Relaxed structures from a DFT study of Mg on Al's site next to a vacancy of Al in AlN (P63mc)

They can include metastable forms and reference structures, such as a clean host or a free molecule. Learned potentials proposed many of the starting structures, and made any amorphous part.

A periodic cell (Al148MgN150, net moment 2 μB), relaxed in DD-r2SCAN (23.6% exact exchange):
299
Lattice="15.468 0 0 -7.734 13.3956 0 0 0 14.8518" pbc="T T T"
Al -0.004 1.785 -0.001
Al 3.089 1.789 0.002
Al 6.177 1.798 0.01
Al 9.287 1.812 0.014
Al 12.372 1.808 0.001
Al -1.543 4.468 0.005
Al 1.546 4.461 0.002
Al 4.637 4.464 0.004
Al 7.728 4.474 0.006
Al 10.827 4.467 -0.001
Al -3.097 7.142 0.003
Al -0.008 7.122 0.012
Al 3.098 7.131 0.01
Al 6.191 7.136 0.006
Al 9.279 7.144 0.001
Al -4.645 9.823 0.003
Al -1.556 9.819 0.019
Al 1.531 9.754 0.012
Al 4.665 9.818 0.014
Al 7.735 9.823 -0.001
Al -6.184 12.506 0.005
Al -3.118 12.508 0.012
Al -0.069 12.525 0.012
Al 6.204 12.491 0.001
N 0 1.787 1.891
N 3.092 1.787 1.892
N 6.182 1.789 1.897
N 9.275 1.794 1.904
N 12.375 1.791 1.896
N -1.546 4.467 1.895
N 1.546 4.464 1.892
N 4.638 4.464 1.894
N 7.729 4.468 1.896
N 10.826 4.467 1.892
N -3.095 7.144 1.893
N -0.003 7.139 1.899
N 3.092 7.14 1.897
N 6.186 7.14 1.896
N 9.279 7.144 1.892
N -4.642 9.824 1.893
N -1.551 9.822 1.903
N 1.542 9.811 1.901
N 4.643 9.816 1.904
N 7.734 9.823 1.892
N -6.186 12.504 1.895
N -3.1 12.504 1.899
N -0.014 12.505 1.901
N 6.191 12.502 1.896
N 3.086 12.499 2.007
Al 1.544 0.894 2.476
Al 4.636 0.895 2.48
Al 7.735 0.898 2.482
Al 10.826 0.886 2.483
Al 13.917 0.892 2.473
Al -0.002 3.57 2.476
Al 3.091 3.572 2.478
Al 6.185 3.575 2.48
Al 9.279 3.576 2.479
Al 12.373 3.572 2.476
Al -1.551 6.249 2.481
Al 1.546 6.248 2.48
Al 4.641 6.25 2.48
Al 7.733 6.252 2.479
Al 10.825 6.251 2.476
Al -3.1 8.928 2.48
Al -0.005 8.925 2.486
Al 3.097 8.93 2.482
Al 6.189 8.928 2.479
Al 9.278 8.93 2.476
Al -4.646 11.609 2.481
Al -1.554 11.609 2.486
Al 1.55 11.612 2.486
Al 4.632 11.613 2.483
Al 7.732 11.61 2.476
N 1.547 0.894 4.367
N 4.637 0.894 4.369
N 7.73 0.893 4.374
N 10.826 0.909 4.384
N 13.922 0.894 4.366
N 0 3.573 4.367
N 3.092 3.572 4.369
N 6.185 3.574 4.369
N 9.278 3.579 4.369
N 12.374 3.578 4.367
N 1.545 6.249 4.369
N 4.64 6.25 4.369
N -1.55 6.252 4.37
N 7.734 6.252 4.369
N 10.826 6.253 4.367
N -3.098 8.929 4.369
N -0.004 8.926 4.375
N 3.091 8.928 4.374
N 6.191 8.926 4.369
N 9.281 8.93 4.367
N -4.642 11.608 4.37
N -1.554 11.609 4.375
N 1.529 11.6 4.387
N 4.653 11.602 4.384
N 7.738 11.608 4.367
Al -0.001 1.786 4.949
Al 9.28 1.793 4.948
Al 12.376 1.79 4.948
Al 10.827 4.467 4.949
Al -1.552 9.821 4.95
Al 4.645 9.821 4.948
Al 7.734 9.823 4.949
Al 3.093 12.503 4.921
Al 6.191 12.503 4.948
Al 3.091 1.787 4.953
Al 6.183 1.788 4.95
Al -1.547 4.465 4.95
Al 1.545 4.464 4.953
Al 4.638 4.465 4.953
Al 7.732 4.467 4.952
Al -3.096 7.143 4.952
Al -0.002 7.14 4.952
Al 3.093 7.141 4.95
Al 6.187 7.143 4.952
Al 9.28 7.145 4.951
Al -4.643 9.823 4.952
Al 1.543 9.821 4.956
Al -6.188 12.504 4.95
Al -3.1 12.505 4.952
Al -0.005 12.502 4.956
N 0.002 1.788 6.839
N 3.093 1.787 6.843
N 6.182 1.789 6.84
N 9.277 1.793 6.838
N 12.379 1.791 6.838
N -1.546 4.467 6.841
N 1.546 4.465 6.843
N 4.638 4.465 6.843
N 7.731 4.467 6.842
N 10.827 4.468 6.84
N -3.095 7.144 6.843
N -0.001 7.141 6.842
N 3.093 7.139 6.84
N 6.187 7.142 6.842
N 9.28 7.145 6.842
N -4.642 9.823 6.843
N -1.552 9.821 6.839
N 4.644 9.818 6.838
N 7.735 9.823 6.84
N -6.186 12.504 6.841
N -3.098 12.505 6.842
N 3.093 12.503 6.833
N 6.193 12.506 6.838
N 1.545 9.821 6.852
N -0.004 12.504 6.852
Al 1.546 0.894 7.425
Al 4.638 0.895 7.426
Al 7.731 0.903 7.413
Al 10.829 0.899 7.403
Al 13.923 0.895 7.419
Al 0 3.572 7.425
Al 3.092 3.572 7.427
Al 6.186 3.574 7.424
Al 9.28 3.577 7.422
Al 12.374 3.575 7.421
Al -1.549 6.25 7.424
Al 1.546 6.25 7.426
Al 4.641 6.25 7.424
Al 7.734 6.252 7.425
Al 10.826 6.252 7.426
Al -3.098 8.929 7.426
Al -0.008 8.926 7.415
Al 3.1 8.924 7.413
Al 6.19 8.929 7.422
Al 9.279 8.93 7.426
Al -4.643 11.61 7.424
Al -1.556 11.607 7.415
Al 1.55 11.613 7.408
Al 4.646 11.609 7.403
Al 7.736 11.609 7.421
N 1.547 0.894 9.316
N 4.641 0.893 9.318
N 7.733 0.9 9.3
N 10.826 0.902 9.294
N 13.923 0.895 9.308
N 0 3.573 9.316
N 3.093 3.573 9.318
N 6.186 3.574 9.315
N 9.28 3.578 9.312
N 12.374 3.579 9.31
N -1.549 6.253 9.315
N 1.546 6.253 9.318
N 4.64 6.251 9.315
N 7.734 6.252 9.315
N 10.826 6.253 9.317
N -3.096 8.93 9.318
N -0.008 8.929 9.305
N 3.099 8.927 9.3
N 6.191 8.928 9.312
N 9.281 8.93 9.317
N -4.641 11.609 9.315
N -1.552 11.604 9.305
N 1.551 11.613 9.331
N 4.647 11.605 9.294
N 7.738 11.607 9.31
Al 1.548 9.82 9.843
Al -0.003 12.507 9.843
Al 3.106 12.511 9.85
Al -0.001 1.787 9.9
Al 3.092 1.787 9.901
Al 6.187 1.789 9.897
Al 9.281 1.792 9.885
Al 12.377 1.791 9.887
Al -1.547 4.465 9.897
Al 1.546 4.465 9.901
Al 4.639 4.466 9.899
Al 7.733 4.468 9.898
Al 10.828 4.467 9.899
Al -3.096 7.143 9.9
Al -0.003 7.143 9.896
Al 3.096 7.144 9.897
Al 6.188 7.144 9.898
Al 9.28 7.145 9.9
Al -4.643 9.824 9.9
Al -1.551 9.822 9.895
Al 4.645 9.822 9.885
Al 7.735 9.824 9.899
Al -6.188 12.504 9.897
Al -3.097 12.502 9.896
Al 6.192 12.504 9.887
N 1.544 9.584 11.723
N -0.21 12.622 11.723
N 3.321 12.635 11.728
N 0.002 1.788 11.79
N 3.094 1.787 11.792
N 6.182 1.796 11.791
N 9.272 1.804 11.774
N 12.39 1.807 11.771
N -1.543 4.468 11.786
N 1.547 4.466 11.792
N 4.637 4.464 11.79
N 7.729 4.47 11.789
N 10.828 4.468 11.791
N -3.096 7.143 11.792
N -0.007 7.134 11.789
N 3.099 7.136 11.791
N 6.188 7.14 11.789
N 9.28 7.145 11.792
N -4.644 9.824 11.792
N -1.558 9.818 11.793
N 4.651 9.809 11.774
N 7.736 9.824 11.791
N -6.184 12.506 11.786
N -3.107 12.503 11.789
N 6.212 12.508 11.771
Al 1.546 0.895 12.376
Al 4.638 0.895 12.379
Al 13.921 0.894 12.375
Al 7.742 0.96 12.409
Al 10.829 0.985 12.41
Al 0 3.572 12.376
Al 3.092 3.572 12.376
Al 6.183 3.583 12.378
Al 9.278 3.59 12.381
Al 12.381 3.583 12.38
Al -1.554 6.242 12.378
Al 1.546 6.25 12.379
Al 4.647 6.244 12.378
Al 7.734 6.252 12.378
Al 10.824 6.252 12.379
Al -3.11 8.922 12.381
Al -0.06 8.897 12.41
Al 3.154 8.905 12.409
Al 6.2 8.921 12.381
Al 9.279 8.929 12.379
Al -4.653 11.609 12.378
Al -1.606 11.575 12.41
Al 4.72 11.567 12.41
Al 7.746 11.611 12.38
N 10.823 1.042 14.236
N 4.766 11.532 14.236
N 1.548 0.895 14.268
N 4.637 0.895 14.27
N 7.727 0.909 14.279
N 13.92 0.893 14.266
N 0.001 3.573 14.268
N 3.093 3.573 14.267
N 6.182 3.577 14.268
N 9.264 3.599 14.268
N 12.387 3.599 14.267
N -1.551 6.249 14.268
N 1.546 6.249 14.27
N 4.641 6.246 14.268
N 7.733 6.252 14.267
N 10.826 6.255 14.268
N -3.098 8.929 14.27
N -0.026 8.899 14.277
N 3.103 8.917 14.279
N 6.201 8.904 14.268
N 9.283 8.928 14.268
N -4.645 11.609 14.268
N -1.588 11.604 14.277
N 7.762 11.609 14.267
N 1.42 11.538 14.414
Mg 3.128 12.524 14.808

A periodic cell (Al148MgN150, charge -1, net moment 3 μB), relaxed in DD-r2SCAN (23.6% exact exchange):
299
Lattice="15.468 0 0 -7.734 13.3956 0 0 0 14.8518" pbc="T T T"
Al -0.001 1.786 0.001
Al 3.092 1.787 0
Al 6.185 1.784 0.002
Al 9.279 1.783 0.003
Al 12.373 1.785 0.001
Al -1.547 4.464 0
Al 1.546 4.465 0
Al 4.636 4.464 0.001
Al -0.001 7.144 0.001
Al 3.089 7.145 0.002
Al -1.548 9.824 0.002
Al 1.545 9.824 0.002
Al 4.636 9.825 0.003
Al -6.189 12.504 0
Al -3.095 12.503 0.001
Al -0.002 12.502 0.002
Al 3.092 12.502 0.002
Al 6.185 12.504 0.001
N -0.001 1.787 1.892
N 3.092 1.787 1.891
N 6.186 1.782 1.89
N 9.279 1.78 1.889
N 12.374 1.784 1.891
N -1.545 4.464 1.889
N 1.546 4.465 1.891
N 4.635 4.463 1.886
N 7.731 4.463 1.886
N 10.831 4.46 1.884
N -3.088 7.146 1.885
N 0.001 7.146 1.89
N 3.089 7.147 1.89
N 6.183 7.144 1.886
N 9.278 7.144 1.866
N -4.637 9.828 1.885
N -1.544 9.826 1.89
N 1.545 9.824 1.892
N 4.633 9.827 1.889
N 7.73 9.83 1.884
N -6.189 12.506 1.889
N -3.093 12.504 1.89
N -0.001 12.502 1.892
N 3.092 12.502 1.891
N 6.184 12.505 1.891
Al 1.546 0.894 2.477
Al 4.64 0.895 2.477
Al 7.733 0.894 2.479
Al 10.826 0.893 2.477
Al 13.92 0.893 2.477
Al 0 3.573 2.477
Al 3.094 3.573 2.478
Al 6.185 3.573 2.471
Al 9.279 3.571 2.465
Al 12.374 3.572 2.473
Al -1.546 6.251 2.471
Al 1.547 6.252 2.477
Al 4.639 6.251 2.471
Al 7.735 6.253 2.474
Al 10.824 6.252 2.453
Al -3.094 8.931 2.467
Al 0 8.93 2.477
Al 3.093 8.93 2.479
Al 6.185 8.931 2.465
Al 9.279 8.928 2.453
Al -4.641 11.612 2.471
Al -1.548 11.611 2.477
Al 1.546 11.61 2.478
Al 4.639 11.61 2.477
Al 7.733 11.611 2.473
N 9.287 3.564 4.345
N 10.839 6.247 4.339
N 6.183 8.941 4.345
N 9.282 8.944 4.339
N 1.546 0.895 4.367
N 4.638 0.894 4.365
N 7.733 0.893 4.368
N 10.829 0.891 4.365
N 13.921 0.894 4.367
N 0 3.572 4.367
N 3.091 3.572 4.368
N 6.178 3.568 4.351
N 12.38 3.569 4.361
N -1.54 6.249 4.358
N 4.631 6.247 4.351
N 1.545 6.25 4.365
N 7.736 6.253 4.369
N -3.09 8.934 4.355
N 0.001 8.931 4.367
N 3.092 8.931 4.368
N -4.64 11.618 4.358
N -1.547 11.611 4.367
N 1.546 11.61 4.368
N 4.639 11.613 4.365
N 7.733 11.617 4.361
Al -1.548 4.466 4.95
Al 10.824 4.463 4.932
Al -3.089 7.145 4.934
Al 9.296 7.154 4.937
Al -4.639 9.829 4.934
Al -1.547 9.824 4.949
Al 7.729 9.823 4.932
Al -6.188 12.503 4.95
Al 0 1.787 4.951
Al 3.094 1.788 4.953
Al 6.185 1.791 4.954
Al 9.281 1.789 4.953
Al 12.373 1.787 4.95
Al 1.548 4.466 4.953
Al 4.644 4.468 4.953
Al 7.734 4.452 4.957
Al 0.001 7.143 4.95
Al 3.096 7.142 4.954
Al 6.175 7.153 4.957
Al 1.548 9.823 4.953
Al 4.642 9.824 4.953
Al -3.095 12.506 4.95
Al -0.001 12.505 4.953
Al 3.094 12.504 4.952
Al 6.186 12.503 4.95
N -0.001 1.787 6.843
N 3.09 1.786 6.844
N 6.174 1.766 6.842
N 9.294 1.763 6.842
N 12.377 1.785 6.842
N 7.738 4.34 6.798
N -1.546 4.464 6.843
N 1.544 4.463 6.844
N 4.639 4.465 6.845
N 10.829 4.457 6.82
N 0.002 7.145 6.841
N 3.069 7.145 6.842
N -3.058 7.15 6.819
N 6.079 7.212 6.798
N 9.406 7.218 6.784
N -1.543 9.827 6.84
N 1.544 9.826 6.843
N 4.626 9.848 6.842
N 7.727 9.83 6.82
N -4.618 9.853 6.819
N -6.189 12.505 6.843
N -3.093 12.505 6.841
N 0 12.5 6.843
N 3.093 12.503 6.842
N 6.186 12.507 6.842
Al 1.545 0.894 7.427
Al 4.636 0.891 7.427
Al 7.733 0.895 7.421
Al 10.831 0.889 7.426
Al 13.922 0.894 7.425
Al -0.001 3.572 7.427
Al 3.098 3.576 7.427
Al 6.2 3.564 7.42
Al 9.273 3.56 7.414
Al 12.368 3.574 7.422
Al -1.541 6.253 7.424
Al 1.542 6.25 7.427
Al 4.639 6.268 7.42
Mg 7.764 6.27 7.395
Al 10.84 6.265 7.36
Al -3.094 8.931 7.41
Al 0 8.93 7.423
Al 3.094 8.93 7.421
Al 6.172 8.931 7.414
Al 9.298 8.936 7.36
Al -4.637 11.615 7.424
Al -1.548 11.612 7.423
Al 1.547 11.61 7.425
Al 4.638 11.616 7.426
Al 7.732 11.604 7.422
N 11.036 6.131 9.236
N 9.28 9.173 9.236
N 1.545 0.893 9.319
N 4.635 0.891 9.319
N 7.731 0.888 9.318
N 10.83 0.887 9.32
N 13.922 0.894 9.317
N -0.002 3.572 9.319
N 3.092 3.572 9.32
N 6.18 3.554 9.322
N 9.283 3.551 9.32
N 12.376 3.561 9.317
N 1.541 6.249 9.319
N -1.536 6.253 9.318
N 4.62 6.256 9.322
N -3.086 8.936 9.311
N 0 8.931 9.317
N 3.087 8.932 9.318
N 6.169 8.944 9.32
N -4.634 11.62 9.318
N -1.547 11.611 9.317
N 1.545 11.61 9.318
N 4.636 11.616 9.32
N 7.725 11.618 9.317
N 7.549 6.146 9.394
Al -0.001 1.787 9.901
Al 3.092 1.788 9.901
Al 6.182 1.779 9.902
Al 9.28 1.773 9.903
Al 12.375 1.78 9.903
Al 7.739 4.413 9.945
Al 10.812 4.417 9.929
Al -1.551 4.466 9.901
Al 1.547 4.464 9.901
Al 4.648 4.47 9.899
Al 0.005 7.145 9.904
Al 3.084 7.145 9.902
Al -3.058 7.175 9.93
Al 6.144 7.176 9.945
Al -4.597 9.841 9.93
Al -1.54 9.829 9.9
Al 1.545 9.825 9.901
Al 4.628 9.831 9.903
Al 7.684 9.836 9.929
Al -6.19 12.5 9.901
Al -3.091 12.508 9.904
Al -0.001 12.502 9.901
Al 3.091 12.502 9.904
Al 6.181 12.508 9.903
N -0.002 1.786 11.793
N 3.091 1.785 11.793
N 6.182 1.778 11.795
N 9.281 1.778 11.796
N 12.374 1.783 11.794
N 7.733 4.433 11.824
N -1.548 4.465 11.793
N 1.544 4.465 11.793
N 4.638 4.465 11.796
N 10.827 4.452 11.802
N -3.086 7.149 11.801
N -0.002 7.145 11.795
N 3.083 7.146 11.795
N 6.157 7.161 11.824
N -4.634 9.829 11.801
N -1.548 9.823 11.792
N 1.542 9.824 11.793
N 4.632 9.829 11.796
N 7.722 9.831 11.802
N -6.189 12.503 11.793
N -3.095 12.502 11.795
N -0.002 12.5 11.793
N 3.09 12.502 11.795
N 6.184 12.505 11.794
N 9.277 7.143 11.902
Al 7.743 6.257 12.333
Al 1.545 0.893 12.376
Al 4.637 0.891 12.378
Al 7.731 0.891 12.378
Al 10.827 0.891 12.379
Al 13.92 0.893 12.379
Al -0.001 3.572 12.376
Al 3.093 3.573 12.375
Al 6.181 3.566 12.386
Al 9.28 3.565 12.394
Al 12.374 3.571 12.381
Al -1.548 6.249 12.381
Al 1.543 6.251 12.378
Al 4.631 6.251 12.386
Al 10.802 6.261 12.354
Al -3.096 8.93 12.388
Al -0.002 8.93 12.378
Al 3.09 8.93 12.378
Al 6.18 8.935 12.394
Al 9.276 8.905 12.354
Al -4.644 11.611 12.381
Al -1.549 11.609 12.378
Al 1.544 11.609 12.378
Al 4.637 11.611 12.379
Al 7.732 11.611 12.381
N 1.545 0.894 14.267
N 4.637 0.892 14.268
N 7.732 0.89 14.268
N 10.827 0.891 14.269
N 13.92 0.894 14.269
N -0.001 3.571 14.267
N 3.089 3.57 14.266
N 6.178 3.564 14.274
N 9.282 3.565 14.279
N 12.378 3.567 14.268
N -1.543 6.25 14.269
N 4.628 6.249 14.274
N 7.715 6.241 14.261
N 10.842 6.241 14.269
N 1.543 6.25 14.268
N -3.092 8.932 14.273
N -0.001 8.931 14.268
N 3.089 8.932 14.268
N 6.181 8.937 14.279
N 9.279 8.949 14.269
N -4.641 11.615 14.269
N -1.548 11.61 14.268
N 1.545 11.609 14.269
N 4.638 11.612 14.269
N 7.731 11.617 14.268
Al 7.728 4.469 14.845
Al 10.83 4.466 14.848
Al -3.096 7.141 14.848
Al 6.187 7.139 14.845
Al 9.274 7.141 14.801
Al -4.646 9.825 14.848
Al 7.735 9.827 14.848

A periodic cell (Al148MgN150, charge -2, net moment 2 μB), relaxed in DD-r2SCAN (23.6% exact exchange):
299
Lattice="15.468 0 0 -7.734 13.3956 0 0 0 14.8518" pbc="T T T"
Al 9.275 1.807 -0.001
Al -1.546 4.469 0.003
Al 4.636 4.464 0.004
Al 7.726 4.473 0.005
Al -3.095 7.145 -0.001
Al 6.189 7.135 0.005
Al 9.279 7.144 0.001
Al -4.641 9.823 -0.001
Al 4.655 9.81 -0.001
Al -6.184 12.503 0.003
N -0.002 1.786 1.892
N 3.088 1.787 1.892
N 6.177 1.792 1.893
N 9.275 1.797 1.898
N 12.376 1.793 1.895
N -1.547 4.465 1.896
N 1.544 4.461 1.892
N 4.635 4.463 1.897
N 7.729 4.469 1.898
N 10.826 4.468 1.893
N -3.096 7.143 1.893
N -0.004 7.134 1.891
N 3.093 7.134 1.893
N 6.187 7.139 1.898
N 9.279 7.144 1.894
N -4.643 9.823 1.893
N -1.553 9.821 1.889
N 1.543 9.804 1.884
N 4.646 9.815 1.898
N 7.735 9.822 1.893
N -6.188 12.504 1.896
N -3.105 12.506 1.891
N -0.019 12.511 1.884
N 6.193 12.502 1.895
N 3.095 12.504 2.007
Al 1.546 11.61 2.449
Al 1.543 0.893 2.475
Al 4.637 0.893 2.472
Al 7.732 0.893 2.463
Al 10.823 0.885 2.476
Al 13.914 0.89 2.47
Al -0.002 3.57 2.475
Al 3.09 3.571 2.476
Al 6.184 3.572 2.477
Al 9.278 3.573 2.475
Al 12.372 3.571 2.474
Al 1.544 6.25 2.472
Al 4.638 6.25 2.477
Al -1.548 6.251 2.475
Al 7.733 6.252 2.479
Al 10.827 6.251 2.475
Al -3.093 8.932 2.471
Al -0.002 8.928 2.462
Al 3.091 8.93 2.463
Al 6.186 8.929 2.475
Al 9.28 8.931 2.475
Al -4.643 11.61 2.475
Al -1.55 11.611 2.462
Al 4.63 11.611 2.476
Al 7.731 11.609 2.474
N 1.546 0.894 4.367
N 4.636 0.894 4.364
N 7.729 0.895 4.36
N 10.826 0.911 4.378
N 13.921 0.894 4.366
N -0.001 3.572 4.367
N 3.091 3.571 4.368
N 6.184 3.574 4.368
N 9.278 3.58 4.366
N 12.374 3.578 4.367
N 1.544 6.248 4.364
N 4.639 6.249 4.368
N -1.549 6.251 4.367
N 7.734 6.252 4.37
N 10.826 6.253 4.367
N -3.097 8.929 4.363
N -0.006 8.925 4.357
N 3.092 8.927 4.36
N 6.191 8.925 4.366
N 9.281 8.93 4.367
N -4.643 11.609 4.367
N -1.555 11.609 4.357
N 1.528 11.6 4.36
N 4.654 11.6 4.378
N 7.738 11.608 4.367
Al 6.186 1.784 4.948
Al 9.276 1.788 4.945
Al 12.372 1.788 4.948
Al 10.826 4.466 4.949
Al -0.001 7.147 4.949
Al 3.09 7.146 4.948
Al -1.546 9.825 4.944
Al 1.541 9.824 4.941
Al 4.639 9.819 4.945
Al 7.733 9.823 4.949
Al -3.093 12.502 4.949
Al -0.003 12.499 4.941
Al 3.085 12.499 4.911
Al 6.187 12.501 4.948
Al -0.003 1.786 4.95
Al 3.093 1.785 4.953
Al -1.548 4.467 4.951
Al 1.545 4.467 4.953
Al 4.638 4.465 4.953
Al 7.731 4.465 4.951
Al -3.094 7.146 4.95
Al 6.185 7.143 4.951
Al 9.28 7.145 4.952
Al -4.64 9.824 4.95
Al -6.187 12.502 4.951
N 0.001 1.788 6.841
N 3.093 1.786 6.843
N 6.183 1.787 6.835
N 9.275 1.792 6.832
N 12.378 1.791 6.837
N -1.546 4.468 6.841
N 1.546 4.466 6.843
N 4.638 4.465 6.842
N 7.731 4.467 6.84
N 10.826 4.468 6.839
N -3.094 7.146 6.84
N 0 7.145 6.837
N 3.091 7.142 6.835
N 6.186 7.142 6.84
N 9.28 7.145 6.842
N -4.64 9.824 6.84
N -1.548 9.824 6.83
N 1.544 9.821 6.827
N 4.641 9.817 6.832
N 7.735 9.822 6.839
N -6.186 12.503 6.841
N -3.094 12.504 6.837
N -0.004 12.503 6.827
N 3.089 12.501 6.82
N 6.192 12.505 6.837
Al 1.547 0.893 7.428
Al 4.644 0.891 7.432
Al 7.732 0.887 7.427
Al 10.822 0.891 7.405
Al 13.92 0.893 7.423
Al -0.001 3.574 7.428
Al 3.093 3.573 7.43
Al 6.186 3.568 7.428
Al 9.278 3.571 7.424
Al 12.373 3.574 7.424
Al -1.544 6.256 7.429
Al 1.546 6.257 7.432
Al 4.636 6.253 7.428
Al 7.732 6.251 7.427
Al 10.829 6.253 7.428
Al -3.088 8.934 7.429
Al 0.002 8.936 7.432
Al 3.087 8.934 7.427
Al 6.184 8.93 7.424
Al 9.282 8.932 7.428
Al -4.636 11.611 7.429
Al -1.541 11.61 7.432
Al 1.54 11.607 7.427
Al 4.635 11.607 7.405
Al 7.734 11.609 7.424
N 1.546 0.894 9.317
N 4.641 0.892 9.32
N 7.735 0.899 9.299
N 10.825 0.9 9.291
N 13.921 0.894 9.31
N -0.001 3.572 9.317
N 3.092 3.572 9.319
N 6.186 3.573 9.314
N 9.28 3.58 9.31
N 12.373 3.577 9.311
N -1.547 6.253 9.315
N 1.546 6.254 9.32
N 4.639 6.251 9.314
N 7.734 6.253 9.314
N 10.828 6.253 9.317
N -3.095 8.93 9.316
N -0.006 8.933 9.305
N 3.098 8.93 9.299
N 6.193 8.928 9.31
N 9.282 8.931 9.317
N -4.64 11.61 9.315
N -1.548 11.605 9.305
N 1.545 11.609 9.309
N 4.644 11.605 9.291
N 7.737 11.607 9.311
Al -0.003 1.785 9.904
Al 3.097 1.784 9.907
Al 6.197 1.778 9.915
Al 9.272 1.783 9.892
Al 12.368 1.785 9.891
Al -1.548 4.469 9.902
Al 1.546 4.471 9.907
Al 4.641 4.466 9.905
Al 7.731 4.464 9.901
Al 10.825 4.465 9.902
Al -3.091 7.148 9.904
Al 6.184 7.144 9.901
Al 9.28 7.145 9.902
Al 0.002 7.161 9.916
Al 3.091 7.158 9.915
Al -4.637 9.825 9.904
Al -1.537 9.83 9.909
Al 4.633 9.819 9.892
Al 7.732 9.823 9.902
Al -6.185 12.501 9.902
Al -3.079 12.497 9.916
Al 3.079 12.495 9.861
Al 6.182 12.499 9.891
Al 1.548 9.835 9.976
Al 0.01 12.499 9.976
N 3.326 12.637 11.724
N -0.003 1.785 11.794
N 3.089 1.787 11.795
N 6.169 1.824 11.798
N 9.264 1.814 11.773
N 12.383 1.805 11.774
N -1.55 4.463 11.79
N 1.544 4.462 11.795
N 4.638 4.465 11.793
N 7.729 4.476 11.79
N 10.824 4.47 11.794
N -3.101 7.143 11.794
N -0.021 7.119 11.797
N 3.117 7.111 11.798
N 6.194 7.136 11.79
N 9.28 7.145 11.793
N 1.562 9.659 11.771
N -4.646 9.82 11.794
N -1.557 9.819 11.794
N 4.656 9.796 11.773
N 7.736 9.82 11.794
N -6.191 12.502 11.79
N -3.127 12.498 11.797
N 6.207 12.502 11.774
N -0.136 12.599 11.771
Al 1.545 0.891 12.376
Al 4.65 0.887 12.37
Al 7.725 0.879 12.371
Al 13.91 0.888 12.373
Al 10.805 0.971 12.402
Al -0.003 3.573 12.376
Al 3.093 3.573 12.375
Al 6.183 3.581 12.38
Al 9.27 3.58 12.38
Al 12.375 3.579 12.379
Al -1.551 6.25 12.379
Al 4.645 6.244 12.38
Al 1.545 6.264 12.37
Al 7.735 6.253 12.379
Al 10.826 6.254 12.379
Al -3.087 8.935 12.377
Al 0.027 8.95 12.367
Al 3.076 8.931 12.371
Al 6.188 8.918 12.38
Al 9.281 8.929 12.379
Al -4.645 11.608 12.379
Al -1.517 11.624 12.367
Al 4.696 11.552 12.402
Al 7.739 11.608 12.379
N 10.821 1.045 14.233
N 4.768 11.529 14.233
N 1.544 0.894 14.27
N 4.633 0.897 14.27
N 7.72 0.924 14.276
N 13.918 0.892 14.267
N -0.002 3.571 14.27
N 3.091 3.572 14.27
N 6.18 3.585 14.275
N 9.264 3.604 14.271
N 12.385 3.598 14.269
N -1.556 6.244 14.272
N 1.546 6.244 14.27
N 4.647 6.241 14.275
N 7.735 6.253 14.271
N 10.824 6.255 14.271
N -3.102 8.926 14.271
N -0.029 8.892 14.27
N 3.113 8.904 14.276
N 6.205 8.901 14.271
N 9.282 8.927 14.271
N -4.653 11.607 14.272
N -1.595 11.605 14.27
N 7.76 11.607 14.269
N 1.433 11.545 14.465
Al -0.007 1.783 14.849
Al 3.09 1.787 14.849
Al 6.18 1.796 14.848
Al 12.366 1.805 14.848
Al 1.545 4.464 14.849
Al 10.824 4.467 14.848
Al -0.009 7.131 14.845
Al 3.098 7.135 14.848
Al -1.545 9.825 14.84
Al 1.534 9.76 14.813
Al 7.733 9.821 14.848
Al -3.11 12.503 14.845
Al -0.062 12.524 14.813
Mg 3.125 12.522 14.801
Al 6.199 12.487 14.848
